Relaxed structures: Fm-3m SrF2(110) on Pm-3m SrZrO3(100)

3 cells of SrF2(110) on 4 of SrZrO3(100), with [001] along [011]; the film is strained by +1.4% and −4.4% in the plane and +1.6% along its normal. The learned potential PET-MAD placed the film on the substrate, for up to three pairs of terminations. DFT then relaxed up to 6 Å on each side of the interface, with the rest of the substrate held and the rest of the film rigid, and the same atoms of each slab alone.

The interface (54 F, 60 O, 47 Sr and 20 Zr atoms), relaxed in r2SCAN+rVV10:
181
Lattice="4.1398 4.1398 0 -8.2797 8.2797 0 0 0 51.2" pbc="T T F"
O 2.052 2.053 6.735
O -2.088 6.193 6.735
O 2.052 6.193 6.735
O -2.088 10.333 6.735
Sr 0.012 0.011 7.046
Sr -4.128 4.151 7.046
Sr 0.012 4.151 7.046
Sr -4.128 8.29 7.046
O -0.002 2.063 8.817
Zr 2.069 2.069 8.76
O -2.073 4.137 8.816
O 2.067 4.137 8.816
O -4.142 6.203 8.817
Zr -2.071 6.209 8.76
O -0.002 6.203 8.817
Zr 2.069 6.209 8.76
O -6.213 8.277 8.816
O -2.073 8.277 8.816
O -4.142 10.342 8.817
Zr -2.071 10.349 8.76
O 2.069 2.069 10.892
O -2.07 6.209 10.892
O 2.069 6.209 10.892
O -2.07 10.348 10.892
Sr 0 4.137 10.952
Sr -4.14 8.277 10.952
Sr 0 8.277 10.952
Sr -4.14 12.417 10.952
Zr -2.07 2.07 12.947
O 0 2.07 12.947
Zr 2.07 2.07 12.947
O -2.07 4.14 12.947
O 2.07 4.14 12.947
Zr -6.21 6.21 12.947
O -4.14 6.21 12.947
Zr -2.07 6.21 12.947
O 0 6.21 12.947
O -6.21 8.28 12.947
O -2.07 8.28 12.947
O -4.14 10.35 12.947
Sr 0 0 15.017
O -2.07 2.07 15.017
O 2.07 2.07 15.017
Sr -4.14 4.14 15.017
Sr 0 4.14 15.017
O -6.21 6.21 15.017
O -2.07 6.21 15.017
Sr -4.14 8.28 15.017
Zr -2.07 2.07 17.087
O 0 2.07 17.087
Zr 2.07 2.07 17.087
O -2.07 4.14 17.087
O 2.07 4.14 17.087
Zr -6.21 6.21 17.087
O -4.14 6.21 17.087
Zr -2.07 6.21 17.087
O 0 6.21 17.087
O -6.21 8.28 17.087
O -2.07 8.28 17.087
O -4.14 10.35 17.087
Sr 0 0 19.157
O -2.07 2.07 19.157
O 2.07 2.07 19.157
Sr -4.14 4.14 19.157
Sr 0 4.14 19.157
O -6.21 6.21 19.157
O -2.07 6.21 19.157
Sr -4.14 8.28 19.157
O 0.011 5.761 21.061
O -4.151 9.899 21.058
O -2.504 4.121 21.235
O 2.534 4.147 21.155
Zr -2.061 6.196 21.207
Zr 2.051 6.189 21.206
O -6.624 8.307 21.242
O -1.655 8.282 21.232
Zr -6.187 10.368 21.207
Zr -2.084 10.354 21.206
O -4.141 6.616 21.314
O 0.002 2.486 21.36
O -1.668 6.145 23.229
O -2.498 10.405 23.228
Sr -0.005 0.012 23.332
O 1.802 6.035 23.316
Sr -0.007 8.147 23.313
Sr -4.149 8.402 23.286
O -5.916 10.512 23.316
Sr -0.002 4.172 23.373
O -4.148 6.18 24.678
O 0.004 2.055 25.015
O -2.105 8.278 24.952
O -2.094 4.149 25.096
O -6.136 8.272 25.089
Zr -6.145 6.205 25.151
Zr -2.159 6.218 25.16
Zr -2.07 2.114 25.3
Zr -6.199 10.309 25.298
O 2.048 4.142 25.581
O -0.059 6.325 25.557
O -4.083 10.287 25.592
F -5.514 5.571 27.365
F -2.767 6.825 27.359
F -2.104 2.427 27.568
F -6.183 10.002 27.574
Sr -0.424 7.128 27.804
Sr -3.719 9.469 27.825
Sr 2.059 4.146 28.045
F -0.195 4.808 28.229
F -3.964 11.782 28.24
Sr -1.3 3.57 29.902
F -3.722 3.87 29.867
F -1.738 6.101 29.948
Sr -4.145 6.22 29.89
F -4.571 8.572 29.875
Sr -6.994 8.879 29.906
F -2.414 10.484 29.944
F -1.114 1.132 30.008
F 1.097 3.035 30.01
F -2.405 2.493 32.003
Sr 2.063 4.155 32.02
F -0.369 4.503 31.991
F -5.122 5.212 31.985
Sr -0.692 6.933 32
F -3.17 7.236 31.987
F -7.925 7.943 31.992
Sr -3.461 9.653 32.002
F -5.888 9.957 32.003
F 1.053 3.146 34.066
Sr -1.387 3.464 34.066
F 3.074 5.164 34.066
F -1.707 5.906 34.066
Sr -4.147 6.224 34.066
F 0.314 7.924 34.066
F -4.467 8.666 34.066
Sr -6.907 8.984 34.066
F -2.446 10.684 34.066
F -2.397 2.456 36.14
Sr 2.063 4.154 36.14
F -0.376 4.474 36.14
F -5.157 5.216 36.14
Sr -0.697 6.914 36.14
F -3.136 7.234 36.14
F -7.917 7.976 36.14
Sr -3.457 9.674 36.14
F -5.896 9.994 36.14
F 1.053 3.146 38.213
Sr -1.387 3.464 38.213
F 3.074 5.164 38.213
F -1.707 5.906 38.213
Sr -4.147 6.224 38.213
F 0.314 7.924 38.213
F -4.467 8.666 38.213
Sr -6.907 8.984 38.213
F -2.446 10.684 38.213
F -2.391 2.461 40.296
Sr 2.063 4.155 40.263
F -0.379 4.472 40.298
F -5.151 5.22 40.296
Sr -0.697 6.915 40.263
F -3.139 7.231 40.298
F -7.911 7.98 40.296
Sr -3.457 9.675 40.263
F -5.899 9.991 40.298
F 1.054 3.144 42.329
F 3.075 5.163 42.326
F -1.706 5.904 42.329
F 0.315 7.923 42.326
F -4.465 8.664 42.329
F -2.445 10.683 42.326
Sr -1.386 3.463 42.425
Sr -4.146 6.223 42.425
Sr -6.906 8.983 42.425
Sr 2.065 4.153 44.274
Sr -0.695 6.913 44.274
Sr -3.454 9.673 44.274
F -0.308 4.539 44.428
F 1.682 6.531 44.42
F -3.067 7.299 44.428
F -1.078 9.29 44.42
F -5.827 10.059 44.428
F -3.838 12.05 44.42

The strained slab of Fm-3m SrF2(110) alone (54 F and 27 Sr atoms), relaxed in r2SCAN+rVV10:
81
Lattice="4.1398 4.1398 0 -8.2797 8.2797 0 0 0 30.24" pbc="T T F"
F -0.308 4.542 6.834
F 1.682 6.534 6.835
F -3.067 7.303 6.831
F -1.078 9.295 6.833
F -5.826 10.063 6.831
F -3.837 12.055 6.838
Sr 2.067 4.158 6.988
Sr -0.693 6.919 6.988
Sr -3.453 9.678 6.987
Sr -1.384 3.47 8.829
Sr -4.145 6.229 8.829
Sr -6.906 8.988 8.83
F 1.056 3.148 8.93
F 3.077 5.171 8.931
F -1.705 5.91 8.93
F 0.318 7.93 8.931
F -4.465 8.668 8.929
F -2.443 10.69 8.931
F -2.392 2.464 10.966
Sr 2.064 4.159 10.998
F -0.379 4.476 10.964
F -5.152 5.224 10.966
Sr -0.696 6.919 10.998
F -3.138 7.236 10.965
F -7.911 7.984 10.965
Sr -3.456 9.678 10.998
F -5.897 9.996 10.965
F 1.053 3.15 13.047
Sr -1.387 3.468 13.047
F 3.074 5.168 13.047
F -1.706 5.91 13.047
Sr -4.146 6.228 13.047
F 0.314 7.928 13.047
F -4.466 8.67 13.047
Sr -6.906 8.988 13.047
F -2.446 10.688 13.047
F -2.396 2.46 15.121
Sr 2.063 4.158 15.121
F -0.376 4.478 15.121
F -5.156 5.22 15.121
Sr -0.697 6.918 15.121
F -3.136 7.238 15.121
F -7.916 7.98 15.121
Sr -3.456 9.678 15.121
F -5.896 9.998 15.121
F 1.053 3.15 17.194
Sr -1.387 3.468 17.194
F 3.074 5.168 17.194
F -1.706 5.91 17.194
Sr -4.146 6.228 17.194
F 0.314 7.928 17.194
F -4.466 8.67 17.194
Sr -6.906 8.988 17.194
F -2.446 10.688 17.194
Sr 2.063 4.159 19.244
Sr -0.697 6.919 19.244
Sr -3.457 9.679 19.244
F -2.391 2.465 19.277
F -0.378 4.476 19.279
F -5.151 5.225 19.277
F -3.138 7.236 19.279
F -7.911 7.984 19.277
F -5.898 9.995 19.279
F 1.055 3.148 21.31
F 3.075 5.168 21.307
F -1.705 5.908 21.31
F 0.316 7.928 21.307
F -4.465 8.668 21.31
F -2.444 10.688 21.307
Sr -1.386 3.467 21.406
Sr -4.146 6.227 21.406
Sr -6.906 8.987 21.406
Sr 2.066 4.158 23.254
Sr -0.694 6.918 23.254
Sr -3.454 9.678 23.254
F -0.307 4.543 23.409
F 1.682 6.535 23.401
F -3.067 7.303 23.409
F -1.078 9.295 23.401
F -5.827 10.063 23.409
F -3.838 12.055 23.401

The interface (54 F, 60 O, 47 Sr and 20 Zr atoms), relaxed in r2SCAN+rVV10:
181
Lattice="4.1398 4.1398 0 -8.2797 8.2797 0 0 0 51.2" pbc="T T F"
O 0.002 2.064 6.889
O -2.065 4.136 6.888
O 2.075 4.136 6.888
O -4.138 6.204 6.889
Zr -2.072 6.205 6.876
O 0.002 6.204 6.889
Zr 2.068 6.205 6.876
O -6.204 8.276 6.888
O -2.064 8.276 6.888
Zr -6.212 10.345 6.876
O -4.138 10.344 6.889
Zr -2.072 10.345 6.876
Sr -0.008 4.134 8.71
Sr 4.132 4.134 8.71
Sr -4.148 8.274 8.71
Sr -0.008 8.274 8.71
O -2.065 2.068 8.829
O -6.205 6.208 8.829
O -2.065 6.208 8.829
O -6.205 10.348 8.829
Zr -2.069 2.069 10.921
O 0.004 2.07 10.916
Zr 2.07 2.069 10.921
O -2.056 4.139 10.918
O 2.084 4.139 10.918
Zr -6.209 6.209 10.921
O -4.136 6.21 10.916
Zr -2.069 6.209 10.921
O 0.004 6.21 10.916
O -6.196 8.279 10.918
O -2.056 8.279 10.918
O -4.136 10.35 10.916
Sr 0 0 12.967
O -2.07 2.07 12.967
O 2.07 2.07 12.967
Sr -4.14 4.14 12.967
Sr 0 4.14 12.967
O -6.21 6.21 12.967
O -2.07 6.21 12.967
Sr -4.14 8.28 12.967
Zr -2.07 2.07 15.037
O 0 2.07 15.037
Zr 2.07 2.07 15.037
O -2.07 4.14 15.037
O 2.07 4.14 15.037
Zr -6.21 6.21 15.037
O -4.14 6.21 15.037
Zr -2.07 6.21 15.037
O 0 6.21 15.037
O -6.21 8.28 15.037
O -2.07 8.28 15.037
O -4.14 10.35 15.037
Sr 0 0 17.107
O -2.07 2.07 17.107
O 2.07 2.07 17.107
Sr -4.14 4.14 17.107
Sr 0 4.14 17.107
O -6.21 6.21 17.107
O -2.07 6.21 17.107
Sr -4.14 8.28 17.107
Zr -2.07 2.07 19.176
O 0 2.07 19.176
Zr 2.07 2.07 19.176
O -2.07 4.14 19.176
O 2.07 4.14 19.176
Zr -6.21 6.21 19.176
O -4.14 6.21 19.176
Zr -2.07 6.21 19.176
O 0 6.21 19.176
O -6.21 8.28 19.176
O -2.07 8.28 19.176
O -4.14 10.35 19.176
Sr 0.086 4.192 21.134
Sr -4.185 12.308 21.134
O 1.81 6.117 21.208
Sr -0.012 8.17 21.181
Sr -4.049 8.323 21.188
O -5.977 10.474 21.22
O -1.986 6.451 21.281
O -2.255 10.237 21.287
O 0.014 1.639 22.898
O -1.606 4.132 22.954
O -4.142 5.722 23.1
O -5.778 8.291 23.142
Zr -2.059 2.14 23.288
Zr 1.979 2.075 23.262
O 1.772 4.139 23.313
Zr -2.123 6.153 23.388
Zr -6.16 6.274 23.37
O 0.004 6.536 23.543
O -4.123 10.624 23.577
O -2.398 8.257 23.713
Sr -0.034 4.172 25.04
Sr 4 4.264 25.084
O -1.536 2.15 25.224
Sr -0.25 8.42 25.192
Sr -4.349 8.676 25.224
O 1.645 1.945 25.299
O -2.183 5.507 25.341
O -5.747 6.533 25.391
F 0.279 4.403 27.492
F -7.717 7.791 27.489
F -4.642 4.678 27.629
Sr 0.637 1.942 27.747
F -5.202 9.452 27.655
Sr -2.189 4.759 27.798
Sr -5.322 7.043 27.822
F -2.914 7.127 27.756
F -1.659 2.463 28.116
Sr 1.258 5.369 29.738
F -0.418 0.746 29.799
F 1.499 2.901 29.754
F -3.367 3.673 29.84
F -1.199 5.607 29.798
F -6.191 6.214 29.832
Sr -1.686 7.966 29.785
Sr -4.424 10.718 29.751
F -4.165 8.258 29.878
F 0.155 4.258 31.845
Sr 0.454 1.809 31.863
F -1.971 2.134 31.856
Sr -2.305 4.565 31.874
F -4.779 4.88 31.876
F -2.639 6.984 31.869
Sr -5.095 7.31 31.904
F -7.526 7.62 31.865
F -5.409 9.773 31.855
F -0.567 0.793 33.935
F 1.454 2.811 33.935
F -3.327 3.553 33.935
Sr 1.133 5.251 33.935
F -1.306 5.571 33.935
F -6.086 6.313 33.935
Sr -1.627 8.011 33.935
F -4.066 8.331 33.935
Sr -4.386 10.771 33.935
Sr 0.443 1.801 36.008
F -1.996 2.121 36.009
F 0.123 4.243 36.008
Sr -2.317 4.561 36.008
F -4.756 4.881 36.009
F -2.637 7.003 36.008
Sr -5.077 7.321 36.008
F -7.516 7.641 36.009
F -5.396 9.763 36.008
F -0.567 0.793 38.082
F 1.454 2.811 38.082
F -3.327 3.553 38.082
Sr 1.133 5.251 38.082
F -1.306 5.571 38.082
F -6.086 6.313 38.082
Sr -1.627 8.011 38.082
F -4.066 8.331 38.082
Sr -4.386 10.771 38.082
Sr 0.443 1.802 40.132
Sr -2.317 4.562 40.132
Sr -5.077 7.322 40.132
F -1.998 2.119 40.167
F 0.129 4.248 40.165
F -4.758 4.879 40.167
F -2.631 7.008 40.165
F -7.518 7.639 40.167
F -5.391 9.767 40.165
F -0.565 0.791 42.198
F 1.455 2.811 42.195
F -3.325 3.551 42.198
F -1.305 5.571 42.195
F -6.085 6.311 42.198
F -4.064 8.331 42.195
Sr 1.134 5.25 42.294
Sr -1.626 8.01 42.294
Sr -4.386 10.77 42.294
Sr 0.446 1.801 44.142
Sr -2.314 4.561 44.142
Sr -5.074 7.321 44.142
F -1.927 2.187 44.297
F 0.062 4.178 44.289
F -4.687 4.947 44.297
F -2.698 6.938 44.289
F -7.447 7.706 44.297
F -5.458 9.698 44.289
